Relaxed structures: Pm-3m TiRu(111) on P-3m1 Ho2O2Se(0001)

3 cells of TiRu(111) on 4 of Ho2O2Se(0001), with [11-2] along [11-20]; the film is strained by +1.0% and +1.0% in the plane and −0.8% along its normal. The learned potential PET-MAD placed the film on the substrate, for up to three pairs of terminations. DFT then relaxed up to 6 Å on each side of the interface, with the rest of the substrate held and the rest of the film rigid, and the same atoms of each slab alone.

The interface (24 Ho, 24 O, 21 Ru, 12 Se and 21 Ti atoms), relaxed in r2SCAN+rVV10:
102
Lattice="7.5793 0 0 -3.7897 6.5639 0 0 0 44.8" pbc="T T F"
O 0 2.188 6.665
O 3.79 2.188 6.665
O -1.895 5.47 6.665
O 1.895 5.47 6.665
Ho 1.894 1.093 7.241
Ho 5.683 1.093 7.241
Ho -0.001 4.375 7.241
Ho 3.788 4.375 7.241
Se -0.001 0.002 9.24
Se 3.789 0.002 9.24
Se -1.895 3.284 9.24
Se 1.894 3.284 9.24
Ho -0.004 2.187 11.24
Ho 3.786 2.187 11.24
Ho -1.899 5.468 11.24
Ho 1.891 5.468 11.24
O 1.895 1.094 11.822
O 5.685 1.094 11.822
O 0 4.376 11.822
O 3.79 4.376 11.822
O 0 2.188 13.513
O 3.79 2.188 13.513
O -1.895 5.47 13.513
O 1.895 5.47 13.513
Ho 1.895 1.094 14.075
Ho 5.685 1.094 14.075
Ho 0 4.376 14.075
Ho 3.79 4.376 14.075
Se 0 0 16.04
Se 3.79 0 16.04
Se -1.895 3.282 16.04
Se 1.895 3.282 16.04
Ho 0 2.188 18.004
Ho 3.79 2.188 18.004
Ho -1.895 5.47 18.004
Ho 1.895 5.47 18.004
O 1.895 1.094 18.566
O 5.685 1.094 18.566
O 0 4.376 18.566
O 3.79 4.376 18.566
O 0 2.188 20.257
O 3.79 2.188 20.257
O -1.895 5.47 20.257
O 1.895 5.47 20.257
Ho 1.889 1.098 20.813
Ho 5.691 1.098 20.813
Ho 0 4.369 20.813
Ho 3.79 4.376 20.842
Se 3.79 0.001 22.764
Se 0.004 0.101 22.788
Se -1.81 3.231 22.788
Se 1.807 3.237 22.788
Ho 3.788 2.24 24.602
Ho -1.938 5.444 24.604
Ho 1.941 5.45 24.603
O 3.79 4.377 24.972
Ho 0.001 2.192 25.192
O 5.698 0.939 25.581
O 2.027 1.192 25.581
O -0.143 4.447 25.581
Ru 4.973 2.457 27.051
Ru 1.533 4.321 27.052
Ru -2.711 6.37 27.052
Ti 6.203 0.155 27.522
Ti 2.456 2.021 27.523
Ti -1.075 4.407 27.523
Ru 0.002 2.195 28.529
Ru 3.791 0.007 28.584
Ru 3.791 4.383 28.651
Ti 5.037 2.251 29.405
Ti 1.321 4.37 29.407
Ti -2.563 6.529 29.406
Ru 6.303 0.036 30.296
Ru 2.512 2.168 30.296
Ru -1.229 4.383 30.297
Ti 3.792 0.008 31.127
Ti 0.002 2.195 31.135
Ti 3.792 4.385 31.122
Ru 1.266 0.009 32.027
Ru 5.055 2.197 32.027
Ru 1.266 4.385 32.027
Ti 6.319 0.009 32.905
Ti 2.529 2.197 32.905
Ti -1.261 4.385 32.905
Ru 3.793 0.007 33.783
Ru 0.003 2.195 33.783
Ru 3.793 4.383 33.783
Ti 1.266 0.008 34.682
Ti 5.055 2.196 34.682
Ti 1.266 4.384 34.682
Ru 6.319 0.005 35.535
Ru 2.529 2.193 35.535
Ru -1.261 4.381 35.535
Ti 3.794 0.009 36.476
Ti 0.004 2.197 36.476
Ti 3.794 4.385 36.476
Ru 1.267 0.004 37.156
Ru 5.056 2.192 37.156
Ru 1.267 4.38 37.156
Ti 6.321 0.009 37.998
Ti 2.532 2.197 37.998
Ti -1.258 4.385 37.998

The strained slab of Pm-3m TiRu(111) alone (21 Ru and 21 Ti atoms), relaxed in r2SCAN+rVV10:
42
Lattice="7.5793 0 0 -3.7897 6.5639 0 0 0 24" pbc="T T F"
Ru 1.27 0.023 6.507
Ru 5.06 2.211 6.507
Ru 1.27 4.399 6.507
Ti 6.323 0.024 7.18
Ti 2.534 2.212 7.18
Ti -1.256 4.4 7.18
Ru 3.797 0.024 8.037
Ru 0.007 2.212 8.037
Ru 3.797 4.4 8.037
Ti 1.271 0.024 8.848
Ti 5.06 2.212 8.848
Ti 1.271 4.4 8.848
Ru 6.323 0.024 9.76
Ru 2.534 2.212 9.76
Ru -1.256 4.4 9.76
Ti 3.797 0.025 10.627
Ti 0.008 2.213 10.627
Ti 3.797 4.401 10.627
Ru 1.271 0.025 11.509
Ru 5.061 2.213 11.509
Ru 1.271 4.401 11.509
Ti 6.324 0.025 12.386
Ti 2.534 2.213 12.386
Ti -1.255 4.401 12.386
Ru 3.798 0.024 13.265
Ru 0.009 2.212 13.265
Ru 3.798 4.399 13.265
Ti 1.271 0.025 14.164
Ti 5.061 2.213 14.164
Ti 1.271 4.401 14.164
Ru 6.324 0.022 15.016
Ru 2.534 2.21 15.016
Ru -1.255 4.398 15.016
Ti 3.799 0.026 15.958
Ti 0.01 2.214 15.958
Ti 3.799 4.402 15.958
Ru 1.272 0.021 16.637
Ru 5.062 2.209 16.637
Ru 1.272 4.397 16.637
Ti 6.327 0.026 17.479
Ti 2.537 2.214 17.479
Ti -1.252 4.402 17.479

The interface (24 Ho, 24 O, 21 Ru, 12 Se and 21 Ti atoms), relaxed in r2SCAN+rVV10:
102
Lattice="7.5793 0 0 -3.7897 6.5639 0 0 0 44.8" pbc="T T F"
O 0 2.188 6.64
O 3.79 2.188 6.64
O -1.895 5.47 6.64
O 1.895 5.47 6.64
Ho 1.894 1.093 7.216
Ho 5.683 1.093 7.216
Ho -0.001 4.375 7.216
Ho 3.788 4.375 7.216
Se -0.001 0.002 9.215
Se 3.789 0.002 9.215
Se -1.895 3.284 9.215
Se 1.894 3.284 9.215
Ho -0.004 2.187 11.215
Ho 3.786 2.187 11.215
Ho -1.899 5.468 11.215
Ho 1.891 5.468 11.215
O 1.895 1.094 11.797
O 5.685 1.094 11.797
O 0 4.376 11.797
O 3.79 4.376 11.797
O 0 2.188 13.488
O 3.79 2.188 13.488
O -1.895 5.47 13.488
O 1.895 5.47 13.488
Ho 1.895 1.094 14.05
Ho 5.685 1.094 14.05
Ho 0 4.376 14.05
Ho 3.79 4.376 14.05
Se 0 0 16.015
Se 3.79 0 16.015
Se -1.895 3.282 16.015
Se 1.895 3.282 16.015
Ho 0 2.188 17.979
Ho 3.79 2.188 17.979
Ho -1.895 5.47 17.979
Ho 1.895 5.47 17.979
O 1.895 1.094 18.541
O 5.685 1.094 18.541
O 0 4.376 18.541
O 3.79 4.376 18.541
O 0 2.188 20.232
O 3.79 2.188 20.232
O -1.895 5.47 20.232
O 1.895 5.47 20.232
Ho 1.891 1.101 20.792
Ho 5.681 1.087 20.792
Ho 0 4.376 20.788
Ho 3.797 4.377 20.793
Se -1.875 3.258 22.734
Se 1.904 3.311 22.734
Se -0.031 6.558 22.734
Se 0.001 0 22.811
Ho 3.789 2.187 24.691
Ho 1.745 5.691 24.749
Ho 0.267 2.209 24.753
Ho -2.009 5.227 24.752
O 2.126 0.83 25.238
O 5.796 1.426 25.237
O 3.445 4.306 25.238
O 0.002 4.376 25.227
Ti 2.393 0.364 27.124
Ti 6.065 1.891 27.124
Ti 2.904 4.307 27.124
Ru -0.005 4.377 27.717
Ru 7.576 0 27.995
Ru 3.787 2.188 28.057
Ti 1.177 2.275 28.719
Ti -2.412 4.403 28.718
Ti 1.226 6.451 28.72
Ru 2.52 0.019 29.664
Ru 6.297 2.175 29.663
Ru 2.541 4.368 29.663
Ti 7.576 0 30.521
Ti -0.003 4.376 30.497
Ti 3.786 2.188 30.568
Ru 1.253 2.193 31.39
Ru -2.522 4.378 31.39
Ru 1.258 6.555 31.39
Ti 2.522 -0.001 32.256
Ti 6.312 2.187 32.256
Ti 2.522 4.375 32.256
Ru 7.575 -0.001 33.133
Ru 3.786 2.187 33.133
Ru -0.004 4.375 33.133
Ti 1.258 2.187 34.035
Ti 5.048 4.375 34.035
Ti 1.258 6.563 34.035
Ru 6.312 2.186 34.882
Ru 2.523 4.374 34.882
Ru -1.267 6.562 34.882
Ti 3.784 2.186 35.816
Ti -0.005 4.374 35.816
Ti 3.784 6.561 35.816
Ru 1.259 2.185 36.586
Ru 5.048 4.373 36.586
Ru 1.259 6.561 36.586
Ti 6.311 2.182 37.506
Ti 2.521 4.37 37.506
Ti -1.269 6.558 37.506
Ru 3.788 2.186 38.127
Ru -0.001 4.374 38.127
Ru 3.788 6.561 38.127

The strained slab of Pm-3m TiRu(111) alone (21 Ru and 21 Ti atoms), relaxed in r2SCAN+rVV10:
42
Lattice="7.5793 0 0 -3.7897 6.5639 0 0 0 24" pbc="T T F"
Ti 2.521 0.002 6.521
Ti 6.31 2.19 6.521
Ti 2.521 4.378 6.521
Ru 7.573 0 7.343
Ru 3.783 2.188 7.343
Ru -0.006 4.376 7.343
Ti 1.256 2.187 8.056
Ti 5.046 4.375 8.056
Ti 1.256 6.563 8.056
Ru 6.308 2.185 8.983
Ru 2.518 4.373 8.983
Ru -1.271 6.561 8.983
Ti 3.782 2.186 9.867
Ti -0.008 4.374 9.867
Ti 3.782 6.562 9.867
Ru 1.256 2.186 10.744
Ru 5.045 4.374 10.744
Ru 1.255 6.562 10.744
Ti 6.308 2.186 11.607
Ti 2.519 4.374 11.607
Ti -1.271 6.561 11.607
Ru 3.782 2.186 12.485
Ru -0.008 4.374 12.485
Ru 3.782 6.561 12.485
Ti 1.255 2.185 13.387
Ti 5.044 4.373 13.387
Ti 1.255 6.561 13.387
Ru 6.308 2.184 14.234
Ru 2.519 4.372 14.234
Ru -1.271 6.56 14.234
Ti 3.781 2.184 15.168
Ti -0.009 4.372 15.168
Ti 3.78 6.56 15.168
Ru 1.255 2.183 15.937
Ru 5.045 4.371 15.937
Ru 1.255 6.559 15.937
Ti 6.307 2.18 16.857
Ti 2.517 4.368 16.857
Ti -1.272 6.556 16.857
Ru 3.785 2.184 17.478
Ru -0.005 4.372 17.478
Ru 3.785 6.56 17.478
